Relaxed surfaces of Zr6N5 (I4/mmm)

Miller indices refer to the conventional cell with roughly a = 4.6 Å, c = 27.6 Å. A slab's termination, or an adsorbate's site, needn't be the most stable one. Unless it was free, the lattice is the bulk crystal's, which may come from another functional.

A (001) slab (10 N and 12 Zr atoms), relaxed in r2SCAN with the first 7 atoms held:
22
Lattice="4.5838 0 0 0 4.5838 0 0 0 26.5178" pbc="T T F"
Zr 2.292 0 12.096
Zr 0 2.292 12.096
N 2.292 2.292 12.103
Zr 0 0 14.392
N 2.292 0 14.392
N 0 2.292 14.392
Zr 2.292 2.292 14.392
N 0 0 7.5
N 2.292 2.292 7.473
Zr 2.292 0 7.616
Zr 0 2.292 7.616
N 2.292 0 9.73
N 0 2.292 9.73
Zr 0 0 9.806
Zr 2.292 2.292 9.873
Zr 2.292 0 16.686
Zr 0 2.292 16.686
N 2.292 2.292 16.704
Zr 2.292 2.292 18.862
Zr 0 0 18.993
N 2.292 0 19.092
N 0 2.292 19.092

A (101) slab (30 N and 36 Zr atoms), relaxed in r2SCAN with the first 25 atoms held:
66
Lattice="4.5838 0 0 -2.2919 13.9652 0 0 0 28.1837" pbc="T T F"
Zr 2.292 1.512 11.64
Zr 0 3.811 12.023
N 2.292 3.803 12.022
N 0 6.046 12.395
Zr 2.292 6.042 12.394
N 2.292 8.282 12.767
Zr 0 8.363 12.78
N 0 10.579 13.149
Zr 2.292 10.573 13.148
Zr 0 12.837 13.525
N 2.292 12.837 13.525
Zr 0 1.136 13.901
N 2.292 1.13 13.9
Zr 2.292 3.345 14.269
N 0 3.427 14.282
Zr 0 5.666 14.655
N 2.292 5.662 14.654
N 0 7.906 15.028
Zr 2.292 7.897 15.026
Zr 0 10.196 15.409
N 0 12.461 15.785
Zr 2.292 12.461 15.785
Zr 2.292 0.76 16.162
Zr 0 3.059 16.545
N 2.292 3.051 16.543
N 2.292 4.774 7.534
Zr 0 4.763 7.624
N 0 6.863 7.885
Zr 2.292 6.887 8.051
N 2.292 9.145 8.183
Zr 0 9.137 8.412
N 0 11.361 8.538
Zr 2.292 11.351 8.649
N 2.292 13.587 8.88
Zr 0 13.552 9.12
Zr 0 1.788 9.275
N 2.292 1.83 9.305
Zr 2.292 3.987 9.663
N 0 4.17 9.688
N 2.292 6.451 10.146
Zr 0 6.448 10.177
N 0 8.682 10.531
Zr 2.292 8.739 10.558
Zr 0 10.977 10.917
N 0 13.238 11.254
Zr 2.292 13.245 11.275
N 0 5.289 16.916
Zr 2.292 5.301 16.874
N 2.292 7.535 17.295
Zr 0 7.603 17.278
Zr 2.292 9.831 17.641
N 0 9.819 17.651
Zr 0 12.095 18.001
N 2.292 12.11 18.001
N 2.292 0.422 18.525
Zr 0 0.454 18.519
Zr 2.292 2.73 18.707
N 0 2.724 18.849
Zr 0 4.958 19.052
N 2.292 4.929 19.193
Zr 2.292 7.114 19.426
N 0 7.183 19.621
Zr 0 9.467 19.802
Zr 2.292 11.677 20.116
N 0 11.603 20.405
Zr 0 13.65 20.599
